Relaxed point defects in Ba3V2O8 (R-3m)

Each is one defect in a periodic cell, named by the atoms that it adds and removes. Nearby atoms may have rearranged, and its site needn't be the most stable one. Unless it was free, the lattice is the bulk crystal's, which may come from another functional.

One interstitial H atom (Ba12HO32V8, charge +1), loosely relaxed in r2SCAN:
53
Lattice="-5.7897 -3.3427 7.1145 0 6.6854 7.1145 -5.7897 3.3427 -7.1145" pbc="T T T"
O -4.287 2.495 -5.014
O -5.743 5.058 -4.993
O -7.293 2.476 -4.927
Ba -5.746 3.36 -2.795
V -8.631 1.686 -1.619
V -2.901 1.676 -1.596
V -5.787 6.659 -1.592
H -7.113 2.585 -0.056
O -6.192 3.17 -0.133
O -2.886 1.608 0.109
O -8.299 1.865 0.098
O -5.889 6.646 0.111
V -5.807 3.332 1.629
O -4.369 4.153 1.984
O -10.126 4.142 2.149
O -4.318 -0.895 2.174
O -7.272 -0.824 2.165
O -5.742 1.747 2.221
O -1.36 4.16 2.175
O -8.696 6.723 2.166
O -2.866 6.75 2.18
O -7.137 4.153 2.276
Ba -8.691 1.657 2.747
Ba -2.862 1.676 2.714
Ba -5.761 6.704 2.715
Ba -5.775 -0.019 4.379
Ba -8.695 5.017 4.387
Ba -2.868 5.024 4.356
O -2.895 -0.071 4.868
O -7.13 2.529 4.884
O -1.369 2.486 4.904
O -4.319 2.563 4.915
O -5.731 4.973 4.903
O -7.286 7.535 4.862
O -4.31 7.565 4.938
O -8.708 -0.031 4.979
O -10.143 2.526 4.987
V -5.741 3.352 5.477
O -5.77 0.062 6.986
O -8.574 4.97 6.988
O -2.888 5.026 7.001
Ba -8.487 1.773 7.086
Ba -2.896 1.752 7.093
Ba -5.743 6.579 7.094
Ba -0.144 6.629 7.109
O -5.78 3.347 7.189
V -5.751 0.007 8.691
V -8.652 5.021 8.692
V -2.901 5.003 8.712
Ba -5.768 3.339 9.856
O -7.284 4.223 12.029
O -5.792 1.601 12.061
O -4.28 4.196 12.219

One interstitial H atom (Ba12HO32V8, charge -1), loosely relaxed in r2SCAN:
53
Lattice="-5.7897 -3.3427 7.1145 0 6.6854 7.1145 -5.7897 3.3427 -7.1145" pbc="T T T"
O -7.293 2.524 -4.937
O -4.286 2.518 -4.933
O -5.789 5.075 -4.873
Ba -5.79 3.359 -2.668
V -8.681 1.645 -1.578
V -2.897 1.645 -1.578
V -5.79 6.859 -1.524
O -5.779 2.739 -0.137
Ba -5.79 0.022 0.028
Ba -8.689 4.963 0.041
Ba -2.901 4.958 0.037
O -8.743 1.619 0.128
O -2.826 1.62 0.129
O -5.78 7.39 0.102
H -5.806 4.966 0.542
V -5.793 3.308 1.506
O -8.638 6.745 2.114
O -2.937 6.74 2.115
O -7.283 -0.877 2.206
O -4.295 -0.87 2.211
O -7.276 3.956 2.186
O -4.313 3.958 2.176
O -10.18 4.163 2.184
O -1.41 4.157 2.184
O -5.8 1.705 2.277
Ba -5.793 6.639 2.608
Ba -8.659 1.673 2.775
Ba -2.919 1.675 2.773
Ba -5.791 0.005 4.4
Ba -8.651 5.011 4.365
Ba -2.928 5.01 4.367
O -5.792 4.937 4.923
O -7.299 7.505 4.932
O -4.279 7.501 4.939
O -8.722 -0.062 4.981
O -2.858 -0.061 4.983
O -7.196 2.499 5.015
O -4.384 2.501 4.998
O -10.17 2.638 5.097
O -1.413 2.64 5.109
V -5.788 3.332 5.549
O -5.786 -0.035 7.037
O -8.619 5.119 6.991
O -2.958 5.125 6.991
Ba -5.792 -3.281 7.119
O -5.776 3.363 7.253
V -5.792 -0.002 8.746
V -8.689 5.044 8.692
V -2.89 5.048 8.692
Ba -5.789 3.384 9.832
O -5.793 1.668 11.868
O -7.276 4.22 12.034
O -4.303 4.219 12.041

One interstitial H atom (Ba12HO32V8, charge -2, atomic moments summing to 0.9 μB), loosely relaxed in r2SCAN:
53
Lattice="-5.7897 -3.3427 7.1145 0 6.6854 7.1145 -5.7897 3.3427 -7.1145" pbc="T T T"
O -7.296 2.537 -4.933
O -4.283 2.531 -4.928
O -5.789 5.083 -4.874
Ba -5.791 3.365 -2.669
V -8.685 1.643 -1.586
V -2.893 1.64 -1.592
V -5.79 6.858 -1.508
O -5.779 2.66 -0.204
Ba -5.782 0.044 0.059
O -8.773 1.618 0.12
O -2.791 1.624 0.115
Ba -8.647 4.947 0.067
Ba -2.943 4.927 0.062
O -5.787 7.395 0.117
H -5.798 4.946 0.412
V -5.79 3.325 1.433
O -8.645 6.747 2.122
O -2.935 6.742 2.11
O -7.283 -0.894 2.207
O -4.299 -0.885 2.22
O -7.28 4.02 2.232
O -4.302 4.019 2.225
O -10.183 4.172 2.183
O -1.399 4.171 2.185
O -5.797 1.66 2.299
Ba -5.794 6.564 2.607
Ba -8.574 1.707 2.756
Ba -3.005 1.703 2.755
Ba -5.789 0.032 4.378
Ba -8.642 5.001 4.353
Ba -2.938 4.998 4.358
O -7.313 7.487 4.923
O -4.266 7.481 4.926
O -8.717 -0.065 4.966
O -2.862 -0.062 4.976
O -4.383 2.498 5.041
O -5.792 4.937 4.964
O -7.199 2.498 5.055
O -10.167 2.648 5.094
O -1.417 2.653 5.1
V -5.789 3.331 5.579
O -5.787 -0.036 7.036
O -8.628 5.129 6.991
O -2.968 5.13 6.991
Ba -5.797 -3.273 7.129
O -5.781 3.366 7.283
V -5.79 0.001 8.744
V -8.697 5.045 8.691
V -2.886 5.05 8.694
Ba -5.786 3.384 9.844
O -5.788 1.671 11.884
O -7.271 4.216 12.021
O -4.308 4.219 12.036

One interstitial H atom (Ba12HO32V8, atomic moments summing to 0.9 μB), loosely relaxed in r2SCAN:
53
Lattice="-5.7897 -3.3427 7.1145 0 6.6854 7.1145 -5.7897 3.3427 -7.1145" pbc="T T T"
O -4.295 2.506 -5.009
O -5.752 5.048 -4.994
O -7.289 2.472 -4.926
Ba -5.757 3.35 -2.8
V -8.666 1.673 -1.638
V -2.883 1.678 -1.612
V -5.769 6.67 -1.612
O -6.228 3.075 -0.16
H -7.116 2.565 -0.072
Ba -8.645 5.047 0.005
O -2.855 1.621 0.093
O -8.448 1.794 0.084
O -5.817 6.682 0.093
V -5.771 3.342 1.667
O -4.314 -0.904 2.147
O -10.12 4.12 2.144
O -4.286 4.193 2.119
O -7.283 -0.811 2.158
O -5.658 1.671 2.208
O -1.339 4.162 2.186
O -7.16 4.277 2.207
O -8.717 6.731 2.158
O -2.86 6.773 2.179
Ba -8.65 1.683 2.734
Ba -2.896 1.699 2.712
Ba -5.755 6.656 2.712
Ba -2.885 5.01 4.346
Ba -5.772 0.014 4.36
Ba -8.659 5.008 4.36
O -2.915 -0.071 4.87
O -1.367 2.497 4.92
O -7.143 2.553 4.906
O -7.304 7.525 4.865
O -4.305 7.581 4.937
O -8.686 -0.028 4.966
O -10.143 2.508 4.963
O -4.336 2.559 4.977
O -5.732 4.981 4.971
V -5.754 3.356 5.531
O -5.788 0.041 6.982
O -8.614 4.991 6.979
O -2.834 5.024 6.989
Ba -8.541 1.74 7.133
Ba -0.12 6.627 7.104
Ba -5.759 6.679 7.121
O -5.827 3.319 7.237
V -5.749 -0.006 8.686
V -8.664 5.038 8.683
V -2.891 5.005 8.698
Ba -5.769 3.344 9.856
O -5.766 1.604 12.033
O -7.279 4.212 12.012
O -4.309 4.194 12.154
